Relaxed structures from a DFT study of AlFI adsorbed on Al-terminated Al3Ti(110)

They can include metastable forms and reference structures, such as a clean host or a free molecule. Learned potentials proposed many of the starting structures, and made any amorphous part.

A slab (Al67FITi18), relaxed in rev-vdW-DF2 with the first 48 atoms held:
87
Lattice="10.842 0 0 -2.7105 12.9145 0 0 0 25" pbc="T T F"
Al 1.355 2.152 6
Al 4.066 2.152 6
Al 6.776 2.152 6
Al 9.487 2.152 6
Al -1.355 6.457 6
Al 1.355 6.457 6
Al 4.066 6.457 6
Al 6.776 6.457 6
Al -1.355 10.762 6
Al 1.355 10.762 6
Al 4.066 10.762 6
Al 6.776 10.762 6
Al 0 0 7.355
Ti 2.711 0 7.355
Al 5.421 0 7.355
Ti 8.132 0 7.355
Ti 0 4.305 7.355
Al 2.71 4.305 7.355
Ti 5.421 4.305 7.355
Al 8.132 4.305 7.355
Al 0 8.61 7.355
Ti 2.711 8.61 7.355
Al 5.421 8.61 7.355
Ti 8.131 8.61 7.355
Al 1.355 2.152 8.71
Al 4.066 2.152 8.71
Al 6.776 2.152 8.71
Al 9.487 2.152 8.71
Al -1.355 6.457 8.71
Al 1.355 6.457 8.71
Al 4.066 6.457 8.71
Al 6.776 6.457 8.71
Al -1.355 10.762 8.71
Al 1.355 10.762 8.71
Al 4.066 10.762 8.71
Al 6.776 10.762 8.71
Ti 0 0 10.066
Al 2.711 0 10.066
Ti 5.421 0 10.066
Al 8.132 0 10.066
Al 0 4.305 10.066
Ti 2.71 4.305 10.066
Al 5.421 4.305 10.066
Ti 8.132 4.305 10.066
Ti 0 8.61 10.066
Al 2.711 8.61 10.066
Ti 5.421 8.61 10.066
Al 8.131 8.61 10.066
Al 6.774 2.15 11.407
Al 1.355 2.154 11.41
Al 4.063 2.152 11.408
Al 9.486 2.151 11.411
Al -1.354 6.452 11.393
Al 1.359 6.453 11.429
Al 4.068 6.46 11.384
Al 6.777 6.455 11.404
Al -1.351 10.761 11.406
Al 1.357 10.758 11.402
Al 4.068 10.773 11.394
Al 6.779 10.767 11.407
Ti 8.137 -0.001 12.785
Ti -0.012 4.31 12.791
Ti 5.415 4.305 12.781
Ti 2.725 8.613 12.772
Ti 8.137 8.608 12.779
Ti 0.005 12.91 12.789
Al -0.005 8.562 12.915
Al 5.448 8.633 12.914
Al 0.007 0.004 12.972
Al 2.698 4.33 12.995
Al 8.118 4.29 12.959
Al 2.717 12.903 12.985
Al 9.44 6.44 14.037
Al 4.105 6.455 13.998
Al 1.339 10.761 14.037
Al 6.772 2.15 14.063
Al 1.354 2.158 14.065
Al 4.063 2.151 14.059
Al 9.487 2.154 14.065
Al 6.773 6.466 14.057
Al -1.352 10.746 14.059
Al 4.117 10.784 14.053
Al 6.799 10.76 14.064
Al 1.271 6.397 14.174
Al 2.627 8.505 15.365
F 1.506 7.169 15.944
I 3.684 9.569 17.42

A slab (Al67FITi18), relaxed in rev-vdW-DF2 with the first 48 atoms held:
87
Lattice="10.842 0 0 -2.7105 12.9145 0 0 0 25" pbc="T T F"
Al 1.355 2.152 6
Al 4.066 2.152 6
Al 6.776 2.152 6
Al 9.487 2.152 6
Al -1.355 6.457 6
Al 1.355 6.457 6
Al 4.066 6.457 6
Al 6.776 6.457 6
Al -1.355 10.762 6
Al 1.355 10.762 6
Al 4.066 10.762 6
Al 6.776 10.762 6
Al 0 0 7.355
Ti 2.711 0 7.355
Al 5.421 0 7.355
Ti 8.132 0 7.355
Ti 0 4.305 7.355
Al 2.71 4.305 7.355
Ti 5.421 4.305 7.355
Al 8.132 4.305 7.355
Al 0 8.61 7.355
Ti 2.711 8.61 7.355
Al 5.421 8.61 7.355
Ti 8.131 8.61 7.355
Al 1.355 2.152 8.71
Al 4.066 2.152 8.71
Al 6.776 2.152 8.71
Al 9.487 2.152 8.71
Al -1.355 6.457 8.71
Al 1.355 6.457 8.71
Al 4.066 6.457 8.71
Al 6.776 6.457 8.71
Al -1.355 10.762 8.71
Al 1.355 10.762 8.71
Al 4.066 10.762 8.71
Al 6.776 10.762 8.71
Ti 0 0 10.066
Al 2.711 0 10.066
Ti 5.421 0 10.066
Al 8.132 0 10.066
Al 0 4.305 10.066
Ti 2.71 4.305 10.066
Al 5.421 4.305 10.066
Ti 8.132 4.305 10.066
Ti 0 8.61 10.066
Al 2.711 8.61 10.066
Ti 5.421 8.61 10.066
Al 8.131 8.61 10.066
Al 9.488 2.15 11.408
Al 1.356 2.152 11.407
Al 4.066 2.154 11.413
Al 6.778 2.152 11.409
Al -1.355 6.455 11.406
Al 1.352 6.459 11.387
Al 4.062 6.453 11.427
Al 6.776 6.452 11.393
Al -1.36 10.766 11.405
Al 1.353 10.772 11.391
Al 4.064 10.76 11.405
Al 6.771 10.761 11.409
Ti 2.703 0.001 12.786
Ti 0.005 4.305 12.78
Ti 5.432 4.309 12.792
Ti 2.696 8.612 12.77
Ti 8.127 8.607 12.779
Ti 5.418 12.907 12.788
Al -0.027 8.63 12.914
Al 5.427 8.564 12.916
Al 10.835 0.001 12.971
Al 2.722 4.329 12.995
Al 8.143 4.292 12.959
Al 2.703 12.906 12.989
Al 6.823 6.442 14.036
Al 1.314 6.451 14.001
Al 4.083 10.763 14.04
Al 1.361 2.152 14.059
Al 4.069 2.156 14.066
Al 6.772 2.153 14.063
Al 9.488 2.151 14.064
Al -1.352 6.464 14.059
Al 6.771 10.745 14.061
Al -1.379 10.759 14.06
Al 1.306 10.782 14.052
Al 4.149 6.4 14.172
Al 2.789 8.506 15.36
F 3.914 7.172 15.943
I 1.713 9.586 17.399

A slab (Al67FITi18), relaxed in rev-vdW-DF2 with the first 48 atoms held:
87
Lattice="10.842 0 0 -2.7105 12.9145 0 0 0 25" pbc="T T F"
Al 1.355 2.152 6
Al 4.066 2.152 6
Al 6.776 2.152 6
Al 9.487 2.152 6
Al -1.355 6.457 6
Al 1.355 6.457 6
Al 4.066 6.457 6
Al 6.776 6.457 6
Al -1.355 10.762 6
Al 1.355 10.762 6
Al 4.066 10.762 6
Al 6.776 10.762 6
Al 0 0 7.355
Ti 2.711 0 7.355
Al 5.421 0 7.355
Ti 8.132 0 7.355
Ti 0 4.305 7.355
Al 2.71 4.305 7.355
Ti 5.421 4.305 7.355
Al 8.132 4.305 7.355
Al 0 8.61 7.355
Ti 2.711 8.61 7.355
Al 5.421 8.61 7.355
Ti 8.131 8.61 7.355
Al 1.355 2.152 8.71
Al 4.066 2.152 8.71
Al 6.776 2.152 8.71
Al 9.487 2.152 8.71
Al -1.355 6.457 8.71
Al 1.355 6.457 8.71
Al 4.066 6.457 8.71
Al 6.776 6.457 8.71
Al -1.355 10.762 8.71
Al 1.355 10.762 8.71
Al 4.066 10.762 8.71
Al 6.776 10.762 8.71
Ti 0 0 10.066
Al 2.711 0 10.066
Ti 5.421 0 10.066
Al 8.132 0 10.066
Al 0 4.305 10.066
Ti 2.71 4.305 10.066
Al 5.421 4.305 10.066
Ti 8.132 4.305 10.066
Ti 0 8.61 10.066
Al 2.711 8.61 10.066
Ti 5.421 8.61 10.066
Al 8.131 8.61 10.066
Al 1.354 2.153 11.407
Al 4.067 2.154 11.411
Al 6.778 2.152 11.408
Al 9.489 2.15 11.408
Al -1.354 6.456 11.409
Al 1.352 6.461 11.394
Al 4.062 6.454 11.406
Al 6.778 6.457 11.386
Al -1.358 10.764 11.407
Al 1.355 10.769 11.384
Al 4.063 10.759 11.41
Al 6.77 10.76 11.41
Ti 2.703 0.007 12.783
Ti 0.002 4.304 12.779
Ti 5.433 4.307 12.773
Ti 2.698 8.605 12.803
Ti 8.127 8.608 12.781
Ti 5.418 12.91 12.788
Al -0.024 8.628 12.924
Al 5.425 8.575 12.935
Al 5.417 0.002 12.978
Al 10.835 0.003 12.969
Al 2.722 4.321 12.98
Al 8.141 4.292 12.961
Al 1.317 6.431 14.017
Al 6.811 6.447 14.028
Al 1.295 10.814 14.023
Al 4.081 10.766 14.045
Al 1.359 2.155 14.06
Al 4.07 2.163 14.065
Al 6.77 2.157 14.062
Al 9.487 2.153 14.065
Al 4.12 6.412 14.138
Al -1.357 6.462 14.064
Al -1.382 10.761 14.063
Al 6.769 10.751 14.065
Al 2.59 8.598 15.418
F 1.661 9.419 16.573
I 4.061 6.931 16.946

A slab (Al67FITi18), relaxed in rev-vdW-DF2 with the first 48 atoms held:
87
Lattice="10.842 0 0 -2.7105 12.9145 0 0 0 25" pbc="T T F"
Al 1.355 2.152 6
Al 4.066 2.152 6
Al 6.776 2.152 6
Al 9.487 2.152 6
Al -1.355 6.457 6
Al 1.355 6.457 6
Al 4.066 6.457 6
Al 6.776 6.457 6
Al -1.355 10.762 6
Al 1.355 10.762 6
Al 4.066 10.762 6
Al 6.776 10.762 6
Al 0 0 7.355
Ti 2.711 0 7.355
Al 5.421 0 7.355
Ti 8.132 0 7.355
Ti 0 4.305 7.355
Al 2.71 4.305 7.355
Ti 5.421 4.305 7.355
Al 8.132 4.305 7.355
Al 0 8.61 7.355
Ti 2.711 8.61 7.355
Al 5.421 8.61 7.355
Ti 8.131 8.61 7.355
Al 1.355 2.152 8.71
Al 4.066 2.152 8.71
Al 6.776 2.152 8.71
Al 9.487 2.152 8.71
Al -1.355 6.457 8.71
Al 1.355 6.457 8.71
Al 4.066 6.457 8.71
Al 6.776 6.457 8.71
Al -1.355 10.762 8.71
Al 1.355 10.762 8.71
Al 4.066 10.762 8.71
Al 6.776 10.762 8.71
Ti 0 0 10.066
Al 2.711 0 10.066
Ti 5.421 0 10.066
Al 8.132 0 10.066
Al 0 4.305 10.066
Ti 2.71 4.305 10.066
Al 5.421 4.305 10.066
Ti 8.132 4.305 10.066
Ti 0 8.61 10.066
Al 2.711 8.61 10.066
Ti 5.421 8.61 10.066
Al 8.131 8.61 10.066
Al 1.357 2.152 11.408
Al 4.068 2.15 11.408
Al 6.775 2.153 11.407
Al 9.488 2.154 11.411
Al 1.357 6.457 11.385
Al 4.067 6.456 11.409
Al 6.773 6.462 11.394
Al 9.484 6.454 11.406
Al -1.357 10.759 11.41
Al 1.349 10.76 11.411
Al 4.063 10.764 11.407
Al 6.776 10.769 11.384
Ti 8.123 0.007 12.783
Ti 0.012 4.307 12.773
Ti 5.423 4.305 12.778
Ti 2.706 8.608 12.781
Ti 8.119 8.605 12.804
Ti -0.004 12.91 12.788
Al 0.004 8.574 12.936
Al 5.396 8.628 12.923
Al 5.413 0.003 12.969
Al 10.838 0.002 12.979
Al 2.72 4.291 12.96
Al 8.143 4.321 12.981
Al 1.391 6.446 14.027
Al 6.738 6.431 14.017
Al -1.339 10.765 14.045
Al 6.716 10.814 14.022
Al 1.349 2.158 14.063
Al 4.066 2.153 14.065
Al 6.78 2.155 14.06
Al 9.491 2.163 14.066
Al -1.301 6.412 14.139
Al 4.064 6.462 14.064
Al 1.349 10.751 14.065
Al 4.039 10.762 14.063
Al 8.01 8.599 15.418
F 7.083 9.414 16.577
I -1.359 6.928 16.946
